Relaxed surfaces of GaSiGeP (R3m)

Miller indices refer to the conventional cell with roughly a = 3.9 Å, c = 19.2 Å. A slab's termination, or an adsorbate's site, needn't be the most stable one. Unless it was free, the lattice is the bulk crystal's, which may come from another functional.

A (01-12) slab (5 Ga, 5 Ge, 5 P and 5 Si atoms), relaxed in r2SCAN with the first 4 atoms held:
20
Lattice="3.8898 0 0 0 6.7662 0 0 0 27.4538" pbc="T T F"
Ge 1.945 1.182 13.336
Ga 0 4.534 13.325
Si 0 0.05 14.128
P 1.945 3.398 14.116
Ge 1.945 3.347 6.609
Ga 0 0.026 7.501
Si 0 2.397 7.709
P 1.945 5.485 7.749
Ge 0 2.29 10.12
Ga 1.945 5.632 10.171
Si 1.945 1.165 10.942
P 0 4.492 10.944
Ge 0 0.041 16.525
Ga 1.945 3.394 16.499
P 0 2.264 17.25
Si 1.945 5.666 17.368
Ga 0 2.309 19.629
Ge 1.945 6.056 19.849
Si 0 4.732 19.963
P 1.945 1.442 20.662

A (11-20) slab (7 Ga, 7 Ge, 7 P and 7 Si atoms), relaxed in r2SCAN:
28
Lattice="6.7374 0 0 2.2458 6.3827 0 0 0 25.6095" pbc="T T F"
Si 6.882 2.527 6.626
P 4.547 5.563 6.856
Ga 0.252 0.215 7.41
Ge 4.781 3.35 7.389
Ge 7.746 3.196 8.827
Si 3.257 2.364 8.901
P 7.793 5.539 8.94
Ga 5.558 6.333 8.888
Si 6.682 2.395 10.83
Ge 4.426 3.188 10.861
P 4.432 5.534 10.855
Ga 8.925 6.354 10.884
Si 3.285 2.374 12.805
Ge 7.781 3.196 12.805
P 7.79 5.543 12.805
Ga 5.541 6.338 12.805
Ge 4.426 3.188 14.748
Ga 8.925 6.354 14.726
Si 6.682 2.395 14.779
P 4.432 5.534 14.755
Si 3.257 2.364 16.708
P 7.793 5.539 16.669
Ga 5.558 6.333 16.721
Ge 7.746 3.196 16.783
Ga 0.252 0.215 18.2
Ge 4.781 3.35 18.22
P 4.547 5.563 18.753
Si 6.882 2.527 18.983

A (11-26) slab (7 Ga, 7 Ge, 7 P and 7 Si atoms), relaxed in r2SCAN with the first 12 atoms held:
28
Lattice="6.7374 0 0 2.2458 7.4746 0 0 0 24.3431" pbc="T T F"
P 4.492 0.714 10.292
Si 5.614 4.483 10.311
Ga 2.246 1.406 10.713
Ge 3.369 5.171 10.73
Si 2.246 3.471 11.972
P 3.369 7.177 11.952
Ga 5.614 0.393 12.374
Ge 6.737 4.159 12.391
Si 5.614 2.459 13.633
P 6.737 6.165 13.613
Ga 4.492 6.856 14.034
Ge 3.369 3.147 14.052
Si 5.966 7.325 6.825
P 4.334 2.094 6.909
Ga 2.577 3.245 7.799
Ge 3.845 7.189 7.813
Si 2.284 5.521 8.585
P 0.983 1.761 8.655
Ga 5.448 2.424 9.007
Ge 6.699 6.25 8.967
Si 2.21 1.427 15.337
P 3.434 5.142 15.269
Ga 7.961 5.785 15.723
Ge 6.701 2.277 15.781
Si 5.241 0.513 16.544
Ga 5.146 5.626 16.854
P 6.918 4.178 17.137
Ge 3.098 0.596 17.477

A (01-15) slab (6 Ga, 6 Ge, 6 P and 6 Si atoms), relaxed in r2SCAN with the first 8 atoms held:
24
Lattice="3.8898 0 0 1.9449 8.5006 0 0 0 28.1846" pbc="T T F"
Ga 1.945 4.054 12.029
P 3.89 2.705 12.337
Ge 3.89 7.217 13.315
Si 1.945 5.871 13.626
Ga 3.89 1.829 14.558
P 1.945 0.48 14.867
Ge 1.945 4.992 15.845
Si 3.89 3.646 16.156
P 3.89 6.859 7.144
Ga 1.945 8.122 7.457
Ge 1.945 3.119 8.294
Si 3.89 1.804 8.508
Ga 3.89 6.24 9.438
P 1.945 4.891 9.803
Ge 3.89 0.937 10.804
Si 3.89 8.06 11.066
Ga 3.89 8.109 17.091
P 1.945 6.764 17.407
Ge 3.89 2.821 18.413
Si 1.945 1.422 18.696
Ga 1.945 5.603 19.551
P 3.889 4.41 20.118
Si 1.943 7.847 20.573
Ge 1.943 0.61 20.993

A (01-18) slab (7 Ga, 7 Ge, 7 P and 7 Si atoms), relaxed in r2SCAN with the first 12 atoms held:
28
Lattice="3.8898 0 0 0 11.0198 0 0 0 25.6831" pbc="T T F"
P 0 1.435 10.872
Ga 1.945 2.819 10.882
Si 0 6.967 10.903
Ge 1.945 8.348 10.909
Ga 0 0.073 12.833
P 1.945 9.709 12.823
Si 1.945 4.221 12.854
Ge 0 5.602 12.86
Si 0 1.475 14.805
Ge 1.945 2.856 14.811
P 0 6.963 14.775
Ga 1.945 8.347 14.784
Si 0 1.31 6.775
P 0 6.731 6.777
Ga 1.945 7.892 7.367
Ge 1.945 2.471 7.504
Ge 0 0.083 8.912
P 1.945 4.246 8.941
Ga 0 5.628 8.876
Si 1.945 9.717 8.934
P 1.945 4.273 16.689
Ge 0 0.127 16.8
Ga 0 5.65 16.789
Si 1.945 9.761 16.789
Ga 1.945 2.519 18.216
Ge 1.945 7.942 18.286
P 0 1.385 18.83
Si 0 6.751 18.975

A (11-23) slab (14 Ga, 14 Ge, 14 P and 14 Si atoms), relaxed in r2SCAN with the first 20 atoms held:
56
Lattice="6.7662 0 0 2.2362 13.2879 0 0 0 26.9632" pbc="T T F"
P 4.516 4.933 11.376
P 5.634 11.577 11.376
Ga 4.534 0.376 11.612
Ga 5.652 7.02 11.612
Si 1.168 6.636 12.317
Si 2.286 13.279 12.317
Ge 1.182 2.078 12.551
Ge 2.3 8.722 12.551
P 3.398 1.706 13.236
P 4.516 8.349 13.236
Ga 4.534 3.792 13.472
Ga 5.652 10.436 13.472
Si 6.816 3.408 14.177
Si 7.934 10.052 14.177
Ge 1.182 5.494 14.412
Ge 2.3 12.138 14.412
P 3.398 5.122 15.097
P 4.516 11.765 15.097
Ga 3.416 0.564 15.332
Ga 4.534 7.208 15.332
P 6.591 11.187 7.614
P 4.766 5.083 7.719
Ge 4.31 11.088 7.805
Ga 6.76 6.354 8.17
Ge 2.223 2.047 8.391
Ga 7.621 13.14 8.386
Si 2.819 6.302 8.471
Si 3.283 13.132 8.575
Ge 3.637 8.672 8.782
P 4.318 1.568 9.512
P 5.793 8.148 9.529
Ga 5.53 3.693 9.63
Ga 6.853 10.232 9.783
Si 1.119 3.177 10.305
Si 2.36 9.817 10.465
Ge 2.321 5.303 10.659
Ge 3.436 11.922 10.702
Si 5.672 0.171 16.09
Si 6.792 6.752 16.135
Ge 6.744 2.276 16.217
Ge 7.973 8.898 16.28
P 2.187 2.005 16.827
P 3.439 8.566 16.918
Ga 3.332 4.074 17.244
Ga 4.674 10.612 17.245
Si 5.558 3.366 17.968
Si 6.964 10.176 18.06
Ge 6.827 5.516 18.33
Ge 8.32 12.27 18.276
Ga 2.69 0.492 18.476
Si 5.061 1.079 18.678
P 2.285 5.16 19.032
Ga 3.105 7.383 18.979
P 3.727 11.898 19.012
Si 5.689 7.388 19.356
Ge 7.627 8.641 19.818

A (10-14) slab (18 Ga, 18 Ge, 18 P and 18 Si atoms), relaxed in r2SCAN with the first 36 atoms held:
72
Lattice="7.8046 0 0 0 11.6695 0 0 0 31.8725" pbc="T T F"
Ga 0.004 0 12.499
Ge 3.933 0 12.48
Ga 0.004 3.89 12.499
Ge 3.933 3.89 12.48
Ga 0.004 7.78 12.499
Ge 3.933 7.78 12.48
Si 3.921 1.945 13.861
P 7.793 1.945 13.883
Si 3.921 5.835 13.861
P 7.793 5.835 13.883
Si 3.921 9.725 13.861
P 7.793 9.725 13.883
Ge 5.872 1.945 15.235
Ge 5.872 5.835 15.235
Ge 5.872 9.725 15.235
Ga 1.942 1.945 15.254
Ga 1.942 5.835 15.254
Ga 1.942 9.725 15.254
P 1.927 0 16.638
Si 5.859 0 16.616
P 1.927 3.89 16.638
Si 5.859 3.89 16.616
P 1.927 7.78 16.638
Si 5.859 7.78 16.616
Ge 0.006 0 17.99
Ga 3.881 0 18.009
Ge 0.006 3.89 17.99
Ga 3.881 3.89 18.009
Ge 0.006 7.78 17.99
Ga 3.881 7.78 18.009
P 3.865 1.945 19.393
Si 7.798 1.945 19.371
P 3.865 5.835 19.393
Si 7.798 5.835 19.371
P 3.865 9.725 19.393
Si 7.798 9.725 19.371
Ge 0.969 0 6.862
Ga 3.346 0 7.728
P 3.963 2.14 8.307
P 3.963 9.529 8.307
Si 0.148 1.335 8.591
Si 0.148 10.334 8.591
Ge 1.567 5.835 9.465
Ga 5.829 1.865 9.72
Ga 5.829 9.804 9.72
Ge 2.114 2.04 9.786
Ge 2.114 9.63 9.786
Ga 6.926 5.835 10.211
Si 1.965 0 11.095
P 5.887 3.861 11.1
Si 1.947 4.03 11.09
Si 1.947 7.64 11.09
P 5.887 7.808 11.1
P 5.833 0 11.189
Ge 1.932 5.835 20.748
Ga 5.835 5.835 20.688
Ga 5.776 1.861 20.779
Ge 1.988 2.016 20.83
Ge 1.988 9.653 20.83
Ga 5.776 9.809 20.779
Si 3.018 0 21.616
P 5.769 3.886 22.06
P 5.769 7.783 22.06
P 5.143 0 22.188
Si 2.039 3.98 22.275
Si 2.039 7.689 22.275
Ga 7.68 4.342 23.299
Ga 7.68 7.328 23.299
Ge 4.034 4.496 23.508
Ge 4.034 7.174 23.508
P 7.104 5.835 24.983
Si 4.799 5.835 25.426

A (10-14) slab (18 Ga, 18 Ge, 18 P and 18 Si atoms), relaxed in r2SCAN with the first 36 atoms held:
72
Lattice="7.8046 0 0 0 11.6695 0 0 0 31.8725" pbc="T T F"
Ga 0.004 0 12.499
Ge 3.933 0 12.48
Ga 0.004 3.89 12.499
Ge 3.933 3.89 12.48
Ga 0.004 7.78 12.499
Ge 3.933 7.78 12.48
Si 3.921 1.945 13.861
P 7.793 1.945 13.883
Si 3.921 5.835 13.861
P 7.793 5.835 13.883
Si 3.921 9.725 13.861
P 7.793 9.725 13.883
Ge 5.872 1.945 15.235
Ge 5.872 5.835 15.235
Ge 5.872 9.725 15.235
Ga 1.942 1.945 15.254
Ga 1.942 5.835 15.254
Ga 1.942 9.725 15.254
P 1.927 0 16.638
Si 5.859 0 16.616
P 1.927 3.89 16.638
Si 5.859 3.89 16.616
P 1.927 7.78 16.638
Si 5.859 7.78 16.616
Ge 0.006 0 17.99
Ga 3.881 0 18.009
Ge 0.006 3.89 17.99
Ga 3.881 3.89 18.009
Ge 0.006 7.78 17.99
Ga 3.881 7.78 18.009
P 3.865 1.945 19.393
Si 7.798 1.945 19.371
P 3.865 5.835 19.393
Si 7.798 5.835 19.371
P 3.865 9.725 19.393
Si 7.798 9.725 19.371
Ge 0.963 0 6.846
Ga 3.34 0 7.713
P 3.957 2.138 8.298
P 3.957 9.531 8.298
Si 0.139 1.335 8.575
Si 0.139 10.334 8.575
Ge 1.533 5.835 9.511
Ga 5.823 1.861 9.71
Ga 5.823 9.808 9.71
Ge 2.107 2.032 9.773
Ge 2.107 9.638 9.773
Ga 6.89 5.835 10.218
Si 1.965 0 11.094
P 5.884 3.854 11.097
Si 1.952 4.014 11.088
Si 1.952 7.656 11.088
P 5.884 7.816 11.097
P 5.832 0 11.184
Ga 5.824 5.835 20.705
Ga 5.769 1.772 20.756
Ge 2.005 1.892 20.816
Ge 1.939 5.835 20.751
Ge 2.005 9.778 20.816
Ga 5.769 9.898 20.756
P 5.777 3.833 22.032
P 5.777 7.837 22.032
Si 2.855 0 22.087
P 5.136 0 22.214
Si 2 3.909 22.191
Si 2 7.761 22.191
Ga 7.679 4.322 23.273
Ga 7.679 7.348 23.273
Ge 4.009 4.472 23.389
Ge 4.009 7.197 23.389
P 7.12 5.835 24.948
Si 4.812 5.835 25.231
